Relaxed structures from a DFT study of one He atom in amorphous Al2O3

They can include metastable forms, forms that only their symmetry keeps from distorting, and reference structures, such as a clean host or a free molecule. Many lattices were held, and may come from another functional. Learned potentials proposed many of the starting structures, and made any amorphous part.

A cell of the film with one added He (44 Al, 1 He and 66 O atoms), relaxed in r2SCAN+rVV10:
111
Lattice="10.4265 -0.0272 -0.0919 -0.0272 10.315 0.1834 -0.0919 0.1834 10.7896" pbc="T T T"
Al 0.578 5.84 0.117
O 4.783 5.799 0.146
O 0.583 2.124 0.196
Al 2.808 9.799 0.227
O 9.092 9.27 0.426
O 4.38 0.391 0.475
Al 10.08 0.537 0.636
O 8.743 1.762 0.717
O 2.133 5.551 0.944
Al 9.793 3.279 1.023
O 1.129 9.771 0.951
Al 6.987 4.539 1.139
Al 0.076 8.214 1.055
O 9.676 6.563 1.178
Al 7.332 9.253 1.207
Al 2.065 2.693 1.305
O 5.702 8.496 1.321
O 6.055 3.046 1.555
O 8.398 3.87 1.911
Al 7.573 2.138 1.999
O 6.898 0.361 2.114
O 6.877 5.978 2.134
O 0.689 3.501 2.283
O 2.076 1.264 2.379
Al 8.468 6.773 2.442
O 3.22 9.206 2.37
Al 4.932 10.075 2.374
O 10.019 0.141 2.491
O 3.272 3.717 2.516
Al 2.783 5.412 2.525
O 8.109 8.495 2.663
Al 4.823 2.982 2.815
O 0.813 8.071 2.814
Al 1.36 9.856 2.822
O 4.098 6.509 2.99
O 4.524 1.318 3.332
Al 5.688 5.92 3.448
Al 8.374 10.269 3.452
O 8.228 1.854 3.632
Al 3.677 8.122 3.704
O 1.579 5.511 3.816
O 5.55 4.176 3.909
O 9.314 6.287 3.918
Al 2.832 1.24 3.98
Al 1.104 3.78 4
O 5.166 9.03 3.974
Al 0.552 6.94 4.164
O 6.684 6.861 4.539
O 2.005 9.988 4.561
He -0.039 0.979 4.939
O 2.277 2.667 4.878
Al 8.694 2.994 4.939
O 7.711 9.786 5.045
O 10.302 3.571 5.076
Al 6.431 8.546 5.087
Al 8.176 6.143 5.234
O 2.965 7.522 5.209
O 7.709 4.467 5.343
Al 5.951 4.299 5.673
O 0.497 7.745 5.731
O 4.823 5.53 5.989
Al 1.954 8.858 6.016
O 8.327 1.978 6.289
Al 8.32 0.241 6.353
Al 3.324 6.188 6.442
O 8.334 7.391 6.397
Al 1.816 2.802 6.679
O 2.081 4.915 6.659
O 5.968 8.413 6.79
O 3.359 9.639 6.808
O 1.445 1.032 6.95
O 5.97 3.087 6.897
O 9.727 9.735 6.994
Al 9.851 7.883 7.239
O 3.402 2.382 7.519
Al 3.098 0.646 7.799
Al 7.282 2.224 7.828
Al 7.166 7.527 7.831
Al 4.558 8.7 7.832
O 7.435 0.41 7.873
O 3.403 7.281 7.888
Al 0.936 5.046 7.981
O 7.066 5.753 8.025
O 9.856 5.928 7.987
O 1.104 8.526 7.983
O 0.758 3.304 8.119
Al 4.762 3.174 8.206
Al 0.578 10.307 8.29
O 8.524 3.223 8.677
O 8.504 8.271 8.728
O 4.591 10.241 8.767
O 4.431 4.732 8.863
Al 8.498 5.01 8.979
O 2.09 0.232 9.239
O 9.818 0.733 9.172
O 5.904 2.272 9.201
Al 10.125 2.562 9.234
Al 2.091 7.62 9.201
O 5.716 7.626 9.223
O 1.846 5.763 9.338
Al 5.788 5.76 9.357
Al 8.292 9.895 9.424
Al 5.433 0.741 9.895
O 9.894 4.584 10.34
Al 3.238 4.978 10.33
O 7.198 5.144 10.299
O 0.704 7.701 10.39
O 3.251 8.359 10.408
O 6.865 10.194 10.444
O 2.959 3.333 10.737
Al 4.84 7.753 10.856

A cell of the film with one added He (44 Al, 1 He and 66 O atoms), relaxed in r2SCAN+rVV10:
111
Lattice="10.4265 -0.0272 -0.0919 -0.0272 10.315 0.1834 -0.0919 0.1834 10.7896" pbc="T T T"
Al 0.583 5.85 0.117
O 0.584 2.132 0.206
O 4.779 5.818 0.153
Al 2.808 9.825 0.205
O 9.09 9.276 0.442
O 4.382 0.4 0.468
Al 10.082 0.547 0.63
O 8.743 1.774 0.717
O 2.139 5.565 0.946
O 1.132 9.783 0.943
Al 9.801 3.286 1.033
Al 7.009 4.554 1.139
Al 0.092 8.223 1.052
O 9.695 6.571 1.177
Al 7.332 9.262 1.222
Al 2.067 2.702 1.306
O 5.701 8.503 1.333
O 6.069 3.061 1.547
O 8.41 3.881 1.92
Al 7.579 2.148 2.005
O 6.907 0.371 2.127
O 6.916 6.011 2.115
O 0.693 3.503 2.291
O 2.092 1.273 2.37
O 3.22 9.226 2.366
Al 4.932 10.086 2.377
O 10.032 0.168 2.498
O 3.28 3.731 2.512
Al 2.784 5.421 2.53
Al 8.512 6.79 2.455
O 8.116 8.505 2.683
Al 4.833 3.003 2.806
O 0.818 8.087 2.817
Al 1.359 9.878 2.82
O 4.099 6.527 3.007
O 4.537 1.336 3.326
Al 5.714 5.956 3.399
Al 8.396 10.288 3.46
O 8.244 1.868 3.637
Al 3.638 8.143 3.699
O 1.57 5.5 3.812
O 5.578 4.219 3.874
O 9.345 6.297 3.937
Al 2.843 1.255 3.973
Al 1.114 3.772 4.002
O 5.155 9.031 3.988
Al 0.604 6.97 4.2
O 6.676 6.854 4.564
O 1.991 10.018 4.559
O 2.306 2.682 4.865
Al 8.713 2.989 4.956
O 7.729 9.811 5.046
O 10.35 3.486 5.115
O 2.784 7.499 5.136
Al 6.46 8.575 5.095
Al 8.191 6.15 5.242
O 7.724 4.47 5.346
Al 5.944 4.296 5.649
He 4.821 7.423 5.585
O 0.427 7.802 5.747
O 4.685 5.364 6.039
Al 1.903 8.901 6.021
O 8.33 1.987 6.304
Al 8.306 0.256 6.371
Al 3.227 6.154 6.421
O 8.321 7.399 6.41
Al 1.751 2.802 6.643
O 1.974 4.923 6.643
O 6.047 8.535 6.84
O 3.361 9.632 6.786
O 1.431 1.017 6.914
O 5.975 3.075 6.868
O 9.713 9.761 7.015
Al 9.834 7.911 7.247
O 3.367 2.405 7.49
Al 3.093 0.664 7.769
Al 7.27 2.242 7.834
O 3.403 7.286 7.84
Al 4.569 8.723 7.835
O 7.437 0.437 7.899
Al 7.172 7.554 7.854
Al 0.897 5.031 8.012
O 7.044 5.775 8.022
O 9.831 5.931 8.009
O 1.102 8.547 7.983
O 0.735 3.287 8.13
Al 4.741 3.199 8.155
Al 0.571 10.331 8.299
O 8.507 3.238 8.689
O 8.513 8.287 8.748
O 4.58 10.268 8.756
O 4.424 4.735 8.878
Al 8.48 5.024 8.979
O 2.087 0.264 9.222
O 9.816 0.743 9.2
O 5.878 2.299 9.179
Al 2.093 7.625 9.183
O 5.703 7.642 9.222
Al 10.104 2.578 9.258
O 1.846 5.769 9.332
Al 5.774 5.77 9.359
Al 8.287 9.913 9.44
Al 5.43 0.766 9.884
O 9.9 4.586 10.344
Al 3.24 4.984 10.334
O 7.195 5.167 10.298
O 0.713 7.709 10.384
O 3.252 8.381 10.383
O 6.856 10.208 10.459
O 2.952 3.343 10.738
Al 4.835 7.773 10.858

A cell of the film with one added He (44 Al, 1 He and 66 O atoms), relaxed in r2SCAN+rVV10:
111
Lattice="10.4265 -0.0272 -0.0919 -0.0272 10.315 0.1834 -0.0919 0.1834 10.7896" pbc="T T T"
Al 0.567 5.82 0.112
O 4.769 5.781 0.145
O 0.573 2.099 0.19
Al 2.789 9.785 0.204
O 9.083 9.255 0.428
O 4.36 0.361 0.47
Al 10.074 0.517 0.647
O 8.735 1.738 0.72
O 2.123 5.531 0.941
O 1.121 9.749 0.949
Al 9.785 3.258 1.019
Al 6.981 4.512 1.139
Al 0.065 8.192 1.052
O 9.662 6.541 1.172
Al 7.319 9.232 1.211
Al 2.058 2.669 1.297
O 5.687 8.475 1.323
O 6.05 3.02 1.56
O 8.393 3.845 1.914
Al 7.568 2.112 2.005
O 6.892 0.338 2.119
O 6.867 5.95 2.133
O 0.682 3.479 2.277
O 2.064 1.241 2.369
Al 8.46 6.747 2.44
O 3.207 9.182 2.395
Al 4.915 10.049 2.377
O 10.015 0.122 2.503
O 3.268 3.695 2.505
Al 2.775 5.387 2.52
O 8.102 8.469 2.661
Al 4.814 2.955 2.818
O 0.798 8.047 2.81
Al 1.351 9.83 2.826
O 4.093 6.477 2.991
O 4.506 1.289 3.318
Al 5.682 5.886 3.45
Al 8.373 10.243 3.459
O 8.23 1.827 3.637
Al 3.682 8.087 3.707
O 1.57 5.482 3.812
O 5.546 4.144 3.917
O 9.31 6.255 3.913
Al 2.813 1.217 3.973
Al 1.105 3.747 3.992
O 5.165 9 3.977
Al 0.547 6.915 4.159
O 6.682 6.83 4.535
O 1.958 9.987 4.57
O 2.294 2.655 4.867
Al 8.7 2.963 4.943
O 7.704 9.76 5.046
O 10.323 3.498 5.088
Al 6.432 8.513 5.088
Al 8.175 6.12 5.232
O 2.945 7.505 5.203
O 7.716 4.442 5.342
Al 5.952 4.29 5.68
O 0.482 7.714 5.727
He 5.494 0.812 5.756
O 4.814 5.521 5.976
Al 1.928 8.844 6.008
Al 8.312 0.225 6.349
O 8.31 1.96 6.292
Al 3.311 6.17 6.436
O 8.318 7.372 6.394
Al 1.793 2.783 6.658
O 2.067 4.9 6.652
O 5.955 8.389 6.789
O 3.338 9.615 6.801
O 1.429 1.016 6.93
O 5.972 3.099 6.919
O 9.725 9.719 6.963
Al 9.838 7.865 7.23
O 3.391 2.365 7.503
Al 3.083 0.63 7.783
Al 7.272 2.207 7.835
Al 7.153 7.51 7.834
Al 4.54 8.681 7.823
O 7.428 0.391 7.873
O 3.39 7.259 7.886
Al 0.925 5.024 7.978
O 7.058 5.737 8.027
O 9.843 5.904 7.982
O 1.087 8.507 7.979
O 0.748 3.282 8.114
Al 4.745 3.154 8.21
Al 0.563 10.292 8.272
O 8.516 3.2 8.681
O 8.5 8.26 8.718
O 4.575 10.221 8.757
O 4.418 4.715 8.862
Al 8.488 4.988 8.978
O 2.073 0.219 9.222
O 9.807 0.711 9.157
O 5.887 2.245 9.203
Al 10.118 2.536 9.228
Al 2.076 7.599 9.195
O 5.708 7.607 9.225
O 1.832 5.743 9.336
Al 5.777 5.74 9.358
Al 8.282 9.879 9.426
Al 5.418 0.712 9.891
O 9.884 4.564 10.338
Al 3.226 4.96 10.327
O 7.186 5.117 10.299
O 0.691 7.681 10.386
O 3.236 8.342 10.403
O 6.851 10.167 10.444
O 2.946 3.313 10.726
Al 4.826 7.735 10.854

A cell of the film with one added He (44 Al, 1 He and 66 O atoms), relaxed in r2SCAN+rVV10:
111
Lattice="10.7622 0.0518 -0.1231 0.0518 10.4534 0.0866 -0.1231 0.0866 10.4539" pbc="T T T"
Al 6.682 7.493 -0.011
O 0.327 1.058 0.317
O 3.088 4.429 0.418
He 8.575 2.217 0.531
O 5.582 8.925 0.881
Al 9.177 9.446 0.879
O 0.207 6.2 1.02
O 2.983 7.194 1.029
O 8.118 8.052 0.957
Al 3.822 8.799 1.037
O 6.007 1.382 1.096
Al 7.006 4.794 1.191
Al 10.413 4.646 1.312
Al 1.049 0.192 1.573
O 2.821 10.166 1.641
O 8.108 0.058 1.762
O 10.692 9.373 1.879
O 8.702 4.392 1.958
Al 6.325 10.136 1.976
Al 2.755 3.851 2.062
O 0.987 3.674 2.228
O 6.675 6.199 2.349
O 3.69 2.422 2.528
O 5.939 3.936 2.461
Al 5.574 2.207 2.636
Al 7.803 7.516 2.64
Al 2.833 6.934 2.737
Al 3.319 0.715 3.012
O 3.289 5.271 3.037
O 5.089 0.406 3.106
O 1.372 1.039 3.144
O 9.696 2.196 3.147
O 3.959 8.226 3.056
Al 8.546 0.948 3.166
O 6.762 8.819 3.201
Al 10.758 8.238 3.277
O 9.26 7.508 3.496
O 7.199 2.032 3.662
Al 8.612 3.694 3.66
O 1.42 7.177 3.69
Al 0.518 2.793 3.824
Al 6.006 5.135 3.856
Al 5.367 8.273 4.059
O 10.194 4.225 4.365
O 8.459 0.112 4.697
O 2.018 3.502 4.679
O 7.429 4.563 4.714
Al 3.139 4.818 4.739
O 3.061 0.186 4.791
Al 1.287 0.268 4.81
O 5.659 6.672 4.782
O 0.624 9.155 4.817
O 4.721 4.14 4.998
Al 7.259 1.341 5.446
O 0.585 1.658 5.54
Al 1.461 7.594 5.534
O 5.463 9.032 5.646
O 5.494 1.459 5.67
O 2.706 6.134 5.789
Al 10.441 5.089 5.868
Al 4.537 10.474 5.919
O 0.024 6.783 6.059
Al 8.625 9.509 6.159
O 8.041 2.664 6.269
Al 1.555 2.892 6.327
Al 4.796 2.953 6.308
Al 6.129 7.31 6.441
O 7.872 7.939 6.385
Al 7.488 4.444 6.653
O 8.952 5.465 6.667
O 3.177 2.378 6.876
O 7.6 0.214 6.999
O 0.767 4.212 7.042
O 2.18 8.191 7.05
Al 9.422 7.194 7.06
O 9.942 9.138 7.255
O 6.56 5.887 7.416
O 5.819 3.598 7.511
Al 3.058 6.561 7.485
O 4.602 7.486 7.507
O 4.213 10.431 7.668
Al 8.249 2.229 7.972
O 1.492 0.125 8.212
Al 2.928 1.209 8.302
O 9.863 1.588 8.326
O 8.134 3.901 8.426
O 3.774 5.036 8.494
Al 4.742 8.932 8.483
Al 10.481 10.256 8.646
Al 5.711 5.038 8.745
O 9.825 6.646 8.748
Al 1.965 8.873 8.66
Al 7.459 10.217 8.778
O 1.729 2.621 8.997
O 6.442 8.811 8.988
O 7.007 1.433 9.062
O 2.053 6.727 9.089
Al 8.919 5.187 9.255
O 4.103 2.1 9.405
Al 3.115 3.596 9.366
Al 0.09 2.46 9.629
O 8.953 9.935 9.642
O 0.549 8.774 9.72
O 3.442 9.021 9.659
Al 0.411 7.019 9.943
Al 5.772 2.248 9.999
O 5.136 6.529 10.014
O 10.143 4.06 10.095
O 5.963 3.978 10.244
O 7.577 5.914 10.227
Al 3.402 6.157 10.214

A cell of the film with one added He (44 Al, 1 He and 66 O atoms), relaxed in r2SCAN+rVV10:
111
Lattice="10.7622 0.0518 -0.1231 0.0518 10.4534 0.0866 -0.1231 0.0866 10.4539" pbc="T T T"
Al 6.692 7.496 0.009
O 0.282 0.983 0.34
O 3.101 4.435 0.437
O 5.592 8.914 0.905
Al 9.191 9.455 0.883
O 0.206 6.131 0.994
O 2.993 7.191 1.047
O 8.133 8.055 0.976
O 6.013 1.384 1.109
Al 3.832 8.796 1.053
Al 6.997 4.788 1.212
Al 10.392 4.594 1.34
Al 1.048 0.153 1.595
O 2.824 10.153 1.658
O 8.115 0.071 1.756
O 10.691 9.336 1.901
O 8.677 4.361 1.974
Al 6.335 10.136 1.986
Al 2.759 3.845 2.076
O 0.992 3.644 2.23
O 6.671 6.199 2.364
O 3.689 2.412 2.535
O 5.921 3.935 2.477
Al 5.571 2.202 2.648
Al 7.81 7.508 2.653
Al 2.847 6.928 2.756
Al 3.321 0.707 3.023
O 5.092 0.4 3.114
O 3.291 5.261 3.057
O 3.969 8.221 3.075
Al 8.544 0.937 3.177
O 1.371 1.017 3.151
O 9.695 2.179 3.151
O 6.781 8.821 3.215
Al 10.754 8.21 3.3
O 9.264 7.463 3.515
O 7.2 2.026 3.675
Al 8.597 3.669 3.673
O 1.427 7.16 3.702
Al 0.517 2.768 3.824
Al 5.998 5.13 3.873
Al 5.382 8.273 4.07
O 10.193 4.215 4.343
O 8.457 0.104 4.711
O 2.023 3.477 4.677
O 7.416 4.542 4.722
Al 1.288 0.243 4.816
O 3.063 0.179 4.802
Al 3.133 4.803 4.758
O 5.663 6.671 4.796
O 0.62 9.135 4.827
O 4.715 4.133 5.025
Al 7.254 1.333 5.462
O 0.576 1.631 5.534
Al 1.471 7.586 5.547
O 5.487 1.458 5.682
O 5.471 9.033 5.655
O 2.713 6.121 5.81
Al 10.434 5.074 5.85
Al 4.536 10.467 5.933
O 0.046 6.764 6.081
Al 8.625 9.504 6.177
O 8.039 2.658 6.282
Al 1.551 2.86 6.314
Al 4.787 2.944 6.335
O 7.874 7.934 6.402
Al 6.136 7.31 6.453
O 8.941 5.473 6.621
Al 7.489 4.445 6.656
O 3.162 2.373 6.908
O 7.593 0.207 7.011
O 0.731 4.157 7.016
O 2.204 8.21 7.04
Al 9.426 7.173 7.063
O 9.948 9.12 7.263
O 6.552 5.879 7.422
O 5.808 3.588 7.541
Al 3.082 6.585 7.489
O 4.621 7.499 7.527
O 4.223 10.435 7.681
Al 8.272 2.242 7.986
O 1.496 0.102 8.23
Al 2.925 1.191 8.337
O 9.873 1.571 8.33
O 8.142 3.923 8.41
O 3.754 5.041 8.52
Al 4.753 8.946 8.506
Al 1.979 8.842 8.684
Al 10.488 10.236 8.653
Al 5.704 5.035 8.753
O 9.842 6.598 8.75
Al 7.468 10.226 8.793
O 6.45 8.822 9.014
O 7.051 1.448 9.095
O 1.734 2.581 9.083
O 2.098 6.825 9.096
He 1.062 4.85 9.158
Al 8.913 5.165 9.313
O 4.124 2.091 9.417
Al 3.127 3.576 9.399
O 8.958 9.912 9.641
Al 0.075 2.403 9.679
O 0.545 8.768 9.74
O 3.457 9.056 9.683
Al 5.793 2.252 10.011
O 5.147 6.532 10.022
Al 0.405 7.022 9.956
O 10.053 3.959 10.159
Al 3.416 6.162 10.223
O 5.966 3.984 10.256
O 7.583 5.916 10.26

A cell of the film with one added He (44 Al, 1 He and 66 O atoms), relaxed in r2SCAN+rVV10:
111
Lattice="10.7622 0.0518 -0.1231 0.0518 10.4534 0.0866 -0.1231 0.0866 10.4539" pbc="T T T"
Al 6.673 7.51 -0.012
O 0.295 1.024 0.291
O 3.092 4.429 0.413
He 2.549 1.902 0.653
O 5.571 8.938 0.881
Al 9.162 9.473 0.872
O 0.19 6.183 1
O 2.973 7.203 1.031
O 8.11 8.075 0.955
Al 3.813 8.807 1.042
O 5.962 1.404 1.094
Al 6.995 4.804 1.185
Al 10.401 4.631 1.309
Al 1.024 0.187 1.578
O 8.09 0.103 1.734
O 2.799 10.157 1.663
O 8.684 4.375 1.94
O 10.662 9.383 1.89
Al 6.311 10.157 1.967
Al 2.763 3.868 2.074
O 0.991 3.674 2.218
O 6.669 6.215 2.34
O 5.922 3.955 2.455
Al 5.56 2.226 2.648
O 3.695 2.448 2.606
Al 7.797 7.529 2.634
Al 2.828 6.953 2.741
Al 3.31 0.722 3.028
O 3.284 5.291 3.04
O 5.079 0.407 3.108
O 1.361 1.052 3.138
O 9.69 2.204 3.146
O 3.963 8.234 3.054
Al 8.534 0.962 3.157
O 6.768 8.841 3.192
Al 10.74 8.249 3.289
O 9.251 7.5 3.495
O 7.189 2.049 3.656
Al 8.595 3.7 3.652
O 1.413 7.201 3.689
Al 0.51 2.811 3.822
Al 5.995 5.156 3.849
Al 5.372 8.297 4.053
O 10.181 4.246 4.341
O 8.444 0.128 4.693
O 1.999 3.533 4.682
O 7.415 4.572 4.701
Al 3.128 4.839 4.744
O 3.045 0.194 4.798
Al 1.271 0.287 4.809
O 5.662 6.696 4.774
O 0.609 9.175 4.819
O 4.712 4.17 5.005
Al 7.247 1.36 5.44
O 0.575 1.681 5.537
Al 1.457 7.618 5.536
O 5.46 9.053 5.64
O 5.48 1.479 5.66
Al 10.426 5.118 5.841
O 2.701 6.162 5.786
Al 4.53 10.49 5.914
O 0.016 6.81 6.049
Al 8.614 9.535 6.165
O 8.032 2.683 6.258
Al 1.536 2.92 6.33
Al 4.787 2.973 6.303
Al 6.121 7.33 6.436
O 7.86 7.966 6.39
Al 7.483 4.466 6.639
O 8.934 5.498 6.626
O 3.164 2.399 6.858
O 7.584 0.242 7
O 0.745 4.247 7.027
Al 9.412 7.212 7.052
O 2.171 8.211 7.055
O 9.935 9.157 7.254
O 6.546 5.902 7.405
O 5.813 3.608 7.51
Al 3.052 6.583 7.484
O 4.595 7.509 7.503
O 4.205 10.448 7.662
Al 8.239 2.252 7.964
O 1.485 0.141 8.219
Al 2.92 1.227 8.277
O 9.848 1.596 8.306
O 8.134 3.932 8.402
O 3.765 5.057 8.479
Al 4.732 8.951 8.485
Al 5.702 5.052 8.734
O 9.819 6.645 8.736
Al 1.956 8.888 8.666
Al 10.472 10.269 8.654
Al 7.449 10.242 8.78
O 1.7 2.648 8.96
O 6.431 8.836 8.99
O 7.021 1.462 9.084
O 2.047 6.737 9.091
Al 3.094 3.621 9.335
Al 8.911 5.197 9.267
O 4.097 2.132 9.368
Al 0.068 2.452 9.619
O 8.941 9.937 9.631
O 0.539 8.78 9.722
O 3.433 9.039 9.663
Al 0.4 7.023 9.935
Al 5.76 2.272 9.993
O 5.126 6.546 10.008
O 10.109 4.035 10.101
O 5.957 4 10.235
O 7.57 5.933 10.227
Al 3.396 6.167 10.217
